Relaxed surfaces of Sc3N8Zr4Cs (R-3m)

Miller indices refer to the conventional cell with roughly a = 3.2 Å, c = 67.9 Å. A slab's termination, or an adsorbate's site, needn't be the most stable one. Unless it was free, the lattice is the bulk crystal's, which may come from another functional.

A (0001) slab (2 Cs, 16 N, 6 Sc and 8 Zr atoms), relaxed in r2SCAN+rVV10 with the first 22 atoms held:
32
Lattice="3.2516 0 0 0 5.6319 0 0 0 39.0769" pbc="T T F"
N 0 0 13.069
N 1.626 2.816 13.069
Sc 0 1.877 14.323
Sc 1.626 4.693 14.323
N 1.626 0.939 15.641
N 0 3.755 15.641
Zr 0 0 16.943
Zr 1.626 2.816 16.943
N 0 1.877 18.238
N 1.626 4.693 18.238
Sc 1.626 0.939 19.538
Sc 0 3.755 19.538
N 0 0 20.839
N 1.626 2.816 20.839
Zr 0 1.877 22.133
Zr 1.626 4.693 22.133
N 1.626 0.939 23.436
N 0 3.755 23.436
Sc 0 0 24.754
Sc 1.626 2.816 24.754
N 0 1.877 26.008
N 1.626 4.693 26.008
Cs 0 0.088 8.378
N 1.626 4.718 10.626
N 0 1.855 10.673
Zr 1.626 0.95 11.639
Zr 0 3.744 11.56
Zr 1.626 0.927 27.438
Zr 0 3.765 27.517
N 0 0.022 28.404
N 1.626 2.791 28.451
Cs 0 1.789 30.699

A (1 0 -1 10) slab (4 Cs, 32 N, 12 Sc and 16 Zr atoms), relaxed in r2SCAN+rVV10 with the first 32 atoms held:
64
Lattice="3.2516 0 0 0 24.5612 0 0 0 29.5293" pbc="T T F"
Sc 1.626 5.179 12.338
N 1.626 19.884 12.351
N 0 6.696 12.726
Zr 0 21.446 12.72
Zr 1.626 8.391 13.041
N 1.626 23.001 13.093
N 0 14.904 13.394
Sc 0 0 13.464
N 0 9.657 13.533
Cs 1.626 12.281 13.464
N 1.626 1.56 13.834
Zr 1.626 16.171 13.886
Zr 0 3.115 14.207
N 0 17.865 14.201
N 1.626 4.678 14.576
Sc 1.626 19.383 14.589
Sc 0 6.255 14.94
N 0 20.96 14.953
N 1.626 7.772 15.328
Zr 1.626 22.522 15.323
Zr 0 9.467 15.643
N 0 24.077 15.695
N 1.626 15.98 15.997
Sc 1.626 1.076 16.066
N 1.626 10.733 16.135
Cs 0 13.357 16.066
N 0 2.637 16.436
Zr 0 17.247 16.489
Zr 1.626 4.192 16.809
N 1.626 18.942 16.803
N 0 5.754 17.179
Sc 0 20.459 17.192
N 0 13.245 7.992
Zr 1.626 14.288 8.524
N 0 16.021 9.153
Sc 1.626 17.319 9.549
Cs 0 11.235 9.726
N 0 18.992 9.88
Zr 1.626 20.402 10.266
N 0 21.984 10.535
N 1.626 13.853 10.655
Sc 1.626 23.518 10.999
Zr 0 15.054 11.221
N 0 0.543 11.288
Zr 1.626 2.035 11.738
N 1.626 16.842 11.653
N 0 3.601 11.96
Sc 0 18.299 12.042
Sc 1.626 7.338 17.488
N 1.626 22.036 17.57
Zr 0 23.603 17.791
N 0 8.795 17.876
N 1.626 0.533 18.242
Zr 1.626 10.584 18.308
Sc 0 2.119 18.531
N 0 11.784 18.874
N 1.626 3.653 18.994
Zr 0 5.236 19.264
N 1.626 6.645 19.649
Cs 1.626 14.403 19.804
Sc 0 8.319 19.98
N 1.626 9.617 20.377
Zr 0 11.349 21.005
N 1.626 12.392 21.537

A (10-17) slab (4 Cs, 32 N, 12 Sc and 16 Zr atoms), relaxed in r2SCAN+rVV10 with the first 29 atoms held:
64
Lattice="3.2516 0 0 -1.6258 23.6288 0 0 0 29.4641" pbc="T T F"
Zr 1.626 8.386 12.531
N 1.626 1.51 12.567
Sc 0 18.358 12.576
Zr 0 3.015 13.109
N 1.626 19.885 13.111
N 0 9.591 13.159
Cs 1.626 12.206 13.38
N 1.626 4.527 13.648
N 0 14.821 13.6
Zr 0 21.397 13.65
Sc 0 6.054 14.183
Zr 1.626 16.026 14.228
N 1.626 22.902 14.192
Sc 1.626 0.783 14.732
N 1.626 7.519 14.736
N 0 17.675 14.728
Zr 0 9.169 15.236
N 0 2.293 15.272
Sc 1.626 19.141 15.281
Zr 1.626 3.798 15.814
N 0 20.668 15.816
N 1.626 10.374 15.864
Cs 0 12.989 16.084
N 1.626 15.604 16.305
N 0 5.31 16.353
Zr 1.626 22.18 16.355
N 1.626 0.056 16.897
Sc 1.626 6.837 16.888
Zr 0 16.809 16.933
N 0 13.665 8.082
Zr 1.626 14.66 8.705
N 0 16.326 9.488
Cs 0 11.523 9.618
Sc 0 23.053 9.567
N 0 0.811 9.958
Sc 1.626 17.569 10.008
N 0 19.192 10.539
Zr 1.626 2.298 10.577
N 1.626 14.034 10.781
N 0 3.804 10.977
Zr 1.626 20.551 10.968
Zr 0 15.182 11.466
N 0 22.164 11.498
Sc 1.626 5.277 11.608
N 0 6.817 12.049
N 1.626 16.916 12.062
Sc 1.626 23.619 12.108
N 0 8.266 17.404
N 1.626 18.379 17.395
Sc 0 1.587 17.537
Sc 0 19.908 17.85
N 1.626 3.144 17.907
Zr 1.626 9.999 18.006
Zr 0 4.605 18.392
N 1.626 21.336 18.379
N 0 11.141 18.693
N 1.626 5.969 18.927
Zr 0 22.985 18.987
N 0 0.518 19.328
Sc 0 7.591 19.45
Cs 1.626 13.648 19.874
N 1.626 8.841 19.976
Zr 0 10.501 20.767
N 1.626 11.493 21.396

A (10-14) slab (4 Cs, 32 N, 12 Sc and 16 Zr atoms), relaxed in r2SCAN+rVV10 with the first 28 atoms held:
64
Lattice="3.2516 0 0 0 23.0053 0 0 0 29.2187" pbc="T T F"
N 1.626 16.776 12.424
N 0 22.029 12.506
N 1.626 4.305 12.584
N 0 9.391 12.694
Sc 0 18.166 13.145
Sc 1.626 0.46 13.22
Cs 1.626 11.962 13.22
Sc 0 5.759 13.295
N 0 14.533 13.746
N 0 1.896 13.934
N 1.626 19.62 13.856
N 1.626 7.149 14.017
Zr 1.626 15.656 14.512
Zr 1.626 3.326 14.649
Zr 0 21.058 14.57
Zr 0 8.728 14.707
N 0 17.235 15.202
N 1.626 22.488 15.285
N 0 4.764 15.362
N 1.626 9.851 15.472
Sc 1.626 18.625 15.924
Sc 0 0.919 15.998
Cs 0 12.422 15.998
Sc 1.626 6.218 16.073
N 1.626 14.993 16.525
N 0 20.079 16.634
N 1.626 2.355 16.712
N 0 7.608 16.795
N 0 13.976 8.148
N 0 1.217 8.773
Zr 1.626 14.907 8.862
Zr 1.626 2.377 9.193
Cs 0 11.691 9.473
N 0 16.484 9.823
N 0 3.929 9.953
Sc 0 0.092 10.478
Sc 1.626 17.665 10.48
Sc 1.626 5.283 10.65
N 1.626 14.061 10.86
N 1.626 1.465 11.181
N 0 19.213 11.215
N 0 6.728 11.307
Zr 0 15.134 11.659
Zr 1.626 20.508 11.82
Zr 0 2.905 11.947
Zr 1.626 8.137 12.089
Zr 0 16.247 17.13
Zr 1.626 21.479 17.272
Zr 0 3.876 17.398
Zr 1.626 9.25 17.559
N 1.626 17.656 17.911
N 1.626 5.171 18.004
N 0 22.919 18.038
N 0 10.323 18.359
Sc 0 19.101 18.569
Sc 1.626 1.286 18.741
Sc 0 6.719 18.739
N 1.626 20.455 19.266
N 1.626 7.9 19.396
Cs 1.626 12.693 19.745
Zr 0 22.007 20.026
N 1.626 0.162 20.446
Zr 0 9.477 20.357
N 1.626 10.408 21.071

A (10-11) slab (4 Cs, 32 N, 12 Sc and 16 Zr atoms), relaxed in r2SCAN+rVV10 with the first 30 atoms held:
64
Lattice="3.2516 0 0 -1.6258 22.7163 0 0 0 30.1337" pbc="T T F"
N 0 1.455 12.458
Zr 1.626 20.279 12.619
N 1.626 16.407 12.779
Cs 1.626 11.533 12.98
N 1.626 6.658 13.182
Zr 1.626 2.787 13.342
N 0 21.611 13.503
Sc 0 17.699 13.665
N 0 14.02 13.817
Zr 0 8.141 14.06
N 0 4.127 14.226
Sc 0 0.233 14.387
N 1.626 19.055 14.548
Zr 1.626 15.04 14.714
N 1.626 9.162 14.957
Sc 1.626 5.483 15.11
N 1.626 1.571 15.271
Zr 0 20.395 15.432
N 0 16.524 15.592
Cs 0 11.649 15.794
N 0 6.774 15.996
Zr 0 2.903 16.156
N 1.626 21.727 16.317
Sc 1.626 17.815 16.478
N 1.626 14.136 16.631
Zr 1.626 8.258 16.874
N 1.626 4.243 17.04
Sc 1.626 0.349 17.201
N 0 19.171 17.362
Zr 0 15.157 17.528
N 0 14.191 8.191
Zr 1.626 15.022 9.016
Cs 0 11.752 9.211
Sc 1.626 5.243 9.71
N 1.626 1.361 9.981
N 0 16.465 10.173
Zr 0 2.478 10.418
N 0 6.438 10.397
N 1.626 13.921 10.888
Sc 1.626 17.562 10.969
Zr 1.626 7.817 11.389
N 1.626 4.032 11.458
Sc 1.626 0.179 11.626
Zr 0 14.885 11.816
N 0 19.018 11.887
N 0 8.946 12.01
Sc 0 5.249 12.342
N 0 9.317 17.771
N 0 1.614 17.979
Sc 0 5.676 18.036
Zr 1.626 20.484 18.171
N 1.626 16.559 18.367
N 1.626 6.913 18.614
Zr 1.626 3.18 18.991
N 0 21.807 19.099
Sc 0 17.949 19.168
Cs 1.626 11.563 19.484
N 0 4.196 19.561
Zr 0 8.334 19.677
Sc 0 0.381 19.951
N 1.626 19.211 20.015
N 1.626 9.211 20.497
Zr 0 20.67 20.962
N 1.626 21.774 21.508
